Relaxed structures: Im-3m Mo(110) on P21/c Ca3WO6(010)

6 cells of Mo(110) on 1 of Ca3WO6(010), with [1-1-1] along [100]; the film is strained by +3.3% and +1.1% in the plane and −1.7% along its normal. The learned potential PET-MAD placed the film on the substrate, for up to three pairs of terminations. DFT then relaxed up to 6 Å on each side of the interface, with the rest of the substrate held and the rest of the film rigid, and the same atoms of each slab alone.

The interface (Ca21Mo36O42W7), relaxed in r2SCAN+rVV10:
106
Lattice="5.5181 0 0 -0.049 7.967 0 0 0 44.8" pbc="T T F"
O 0.606 3.938 6.516
O 1.23 0.203 6.604
O 3.312 1.771 7.053
Ca 2.671 3.963 7.193
Ca 0.148 5.954 7.239
Ca -0.004 2.08 7.505
W 2.682 0.155 7.702
O 2.414 6.21 7.681
O 4.418 7.691 8.229
O 4.513 4.571 8.793
O 1.937 0.573 9.283
O 1.608 3.686 9.31
O 4.903 2.21 9.933
Ca 2.814 5.79 10.029
Ca 5.451 0.039 10.323
W -0.005 3.988 10.28
O 0.58 5.817 10.598
Ca 2.705 2.197 10.749
O 3.951 4.345 11.389
O 3.631 7.401 11.628
O 0.896 3.417 11.93
O 1.186 0.404 12.216
O 3.387 1.795 12.92
Ca 5.389 6.024 12.884
W 2.759 0 13.231
Ca 2.735 3.983 13.231
O 2.082 6.172 13.543
Ca 0.08 1.944 13.579
O 4.283 7.563 14.247
O 4.573 4.55 14.533
O 1.838 0.566 14.835
O 1.548 3.579 15.121
O 4.866 2.189 15.826
Ca 2.815 5.927 15.789
Ca 0 0 16.137
W -0.025 3.983 16.137
O 0.604 5.778 16.448
Ca 2.654 2.04 16.485
O 3.921 4.388 17.153
O 3.631 7.401 17.439
O 0.896 3.417 17.741
O 1.186 0.404 18.027
O 3.387 1.795 18.732
Ca 5.389 6.024 18.695
W 2.759 0 19.043
Ca 2.735 3.983 19.043
Ca 0.08 1.944 19.39
O 2.082 6.172 19.354
O 4.283 7.563 20.059
O 4.573 4.55 20.345
O 1.835 0.543 20.658
O 1.534 3.581 20.858
O 4.912 2.163 21.633
Ca 2.839 5.939 21.64
W -0.004 3.991 21.921
Ca 5.448 7.94 21.982
Ca 2.691 2.098 22.166
O 0.626 5.766 22.26
O 3.949 4.318 22.964
O 3.709 7.24 23.386
O 0.975 3.394 23.458
O 1.013 0.248 24.018
O 3.242 1.709 24.313
Ca 5.358 6.021 24.507
Ca 2.701 3.929 24.837
Ca 5.349 2.018 24.885
W 2.57 7.945 24.918
O 2.1 6.058 25.255
O 4.834 4.162 26.03
O 4.409 7.715 26.059
Mo 2.849 0.693 27.429
Mo 1.905 6.04 27.39
Mo 4.734 5.992 27.546
Mo 0.171 0.632 27.583
Mo 0.994 3.422 27.585
Mo 3.683 3.354 27.615
Mo 0.996 7.351 29.645
Mo 1.921 2.032 29.702
Mo 4.681 2.01 29.659
Mo 0.119 4.675 29.674
Mo 2.866 4.697 29.652
Mo 3.747 7.331 29.672
Mo 1.026 3.355 31.849
Mo 4.685 6.012 31.848
Mo 0.111 0.687 31.862
Mo 2.864 0.694 31.85
Mo 3.787 3.351 31.86
Mo 1.931 6.011 31.868
Mo 1.95 2.023 34.042
Mo 4.709 2.023 34.042
Mo 0.094 4.679 34.042
Mo 2.854 4.679 34.042
Mo 0.998 7.334 34.042
Mo 3.757 7.334 34.042
Mo 0.123 0.694 36.238
Mo 2.882 0.694 36.238
Mo 1.026 3.349 36.238
Mo 3.785 3.349 36.238
Mo 1.93 6.005 36.238
Mo 4.689 6.005 36.238
Mo 1.952 2.021 38.299
Mo 4.711 2.021 38.299
Mo 0.096 4.677 38.299
Mo 2.856 4.677 38.299
Mo 1 7.333 38.299
Mo 3.759 7.333 38.299

The strained slab of Im-3m Mo(110) alone (Mo36), relaxed in r2SCAN+rVV10:
36
Lattice="5.5181 0 0 -0.049 7.967 0 0 0 24" pbc="T T F"
Mo 0.137 0.689 6.635
Mo 2.896 0.689 6.635
Mo 1.04 3.344 6.635
Mo 3.799 3.344 6.635
Mo 1.943 6 6.635
Mo 4.702 6 6.635
Mo 1.967 2.017 8.692
Mo 4.726 2.017 8.692
Mo 0.111 4.673 8.692
Mo 2.87 4.673 8.692
Mo 1.014 7.328 8.692
Mo 3.773 7.328 8.692
Mo 0.135 0.69 10.9
Mo 2.894 0.69 10.9
Mo 1.039 3.345 10.9
Mo 3.798 3.345 10.9
Mo 1.942 6.001 10.9
Mo 4.701 6.001 10.9
Mo 1.965 2.018 13.085
Mo 4.724 2.018 13.085
Mo 0.11 4.674 13.085
Mo 2.869 4.674 13.085
Mo 1.013 7.33 13.085
Mo 3.772 7.33 13.085
Mo 0.138 0.689 15.28
Mo 2.897 0.689 15.28
Mo 1.042 3.345 15.28
Mo 3.801 3.345 15.28
Mo 1.945 6 15.28
Mo 4.704 6 15.28
Mo 1.967 2.017 17.341
Mo 4.726 2.017 17.341
Mo 0.112 4.673 17.341
Mo 2.871 4.673 17.341
Mo 1.015 7.328 17.341
Mo 3.774 7.328 17.341

The interface (Ca21Mo36O42W7), relaxed in r2SCAN+rVV10:
106
Lattice="5.5181 0 0 -0.049 7.967 0 0 0 46.08" pbc="T T F"
O 3.749 7.2 6.846
O 1.146 0.306 7.365
O 3.401 1.782 7.989
Ca -0.034 6.349 8.128
W 2.743 7.961 8.104
Ca 2.848 3.916 8.435
O 2.144 6.034 8.539
Ca 0.05 1.694 8.825
O 4.231 7.63 9.422
O 4.71 4.478 9.451
O 1.778 0.382 9.935
O 1.512 3.42 10.115
Ca 2.775 6.134 10.759
O 4.821 2.172 10.955
W 5.488 3.963 11.189
Ca 5.458 7.935 11.256
Ca 2.615 1.905 11.493
O 0.619 5.74 11.472
O 3.917 4.434 12.124
O 3.631 7.401 12.489
O 0.896 3.417 12.79
O 1.186 0.404 13.077
Ca 5.389 6.024 13.745
O 3.387 1.795 13.781
W 2.759 0 14.092
Ca 2.735 3.983 14.092
Ca 0.08 1.944 14.44
O 2.082 6.172 14.404
O 4.283 7.563 15.108
O 4.573 4.55 15.394
O 1.838 0.566 15.696
O 1.548 3.579 15.982
O 4.866 2.189 16.687
Ca 2.815 5.927 16.65
Ca 0 0 16.998
W -0.025 3.983 16.998
Ca 2.654 2.04 17.346
O 0.604 5.778 17.309
O 3.921 4.388 18.014
O 3.631 7.401 18.3
O 0.896 3.417 18.602
O 1.186 0.404 18.888
O 3.387 1.795 19.593
Ca 5.389 6.024 19.556
W 2.759 0 19.904
Ca 2.735 3.983 19.904
O 2.082 6.172 20.215
Ca 0.08 1.944 20.251
O 4.283 7.563 20.92
O 4.573 4.55 21.206
O 1.834 0.551 21.504
O 1.527 3.55 21.734
O 4.887 2.165 22.527
Ca 2.843 5.962 22.514
W -0.01 3.99 22.79
Ca 5.468 7.927 22.785
Ca 2.66 2.037 23.083
O 0.64 5.758 23.112
O 3.966 4.377 23.856
O 3.723 7.335 24.231
O 0.973 3.401 24.339
O 1.163 0.187 24.69
O 3.284 1.799 25.255
Ca 5.449 6.167 25.363
Ca 5.456 1.836 25.649
Ca 2.695 3.953 25.686
W 2.735 0.026 25.804
O 2.205 6.102 26.15
O 4.491 7.876 26.769
O 1.607 1.286 27.147
Mo 2.108 5.675 28.297
Mo 3.155 0.385 28.401
Mo 0.313 0.357 28.521
Mo 1.3 2.99 28.481
Mo 4.082 3.116 28.578
Mo 5.014 5.564 28.588
Mo 4.957 1.652 30.6
Mo 3.091 4.345 30.613
Mo 0.376 4.375 30.628
Mo 1.286 7.01 30.58
Mo 3.986 6.981 30.619
Mo 2.187 1.703 30.653
Mo 3.137 0.346 32.795
Mo 0.365 0.353 32.8
Mo 1.279 3.003 32.815
Mo 4.035 3.024 32.815
Mo 2.176 5.669 32.815
Mo 4.946 5.666 32.791
Mo 2.202 1.683 34.989
Mo 4.961 1.683 34.989
Mo 0.346 4.338 34.989
Mo 3.105 4.338 34.989
Mo 1.249 6.994 34.989
Mo 4.009 6.994 34.989
Mo 0.375 0.353 37.185
Mo 3.134 0.353 37.185
Mo 1.278 3.009 37.185
Mo 4.037 3.009 37.185
Mo 2.181 5.665 37.185
Mo 4.941 5.665 37.185
Mo 2.204 1.681 39.246
Mo 4.963 1.681 39.246
Mo 0.348 4.337 39.246
Mo 3.107 4.337 39.246
Mo 1.251 6.992 39.246
Mo 4.011 6.992 39.246
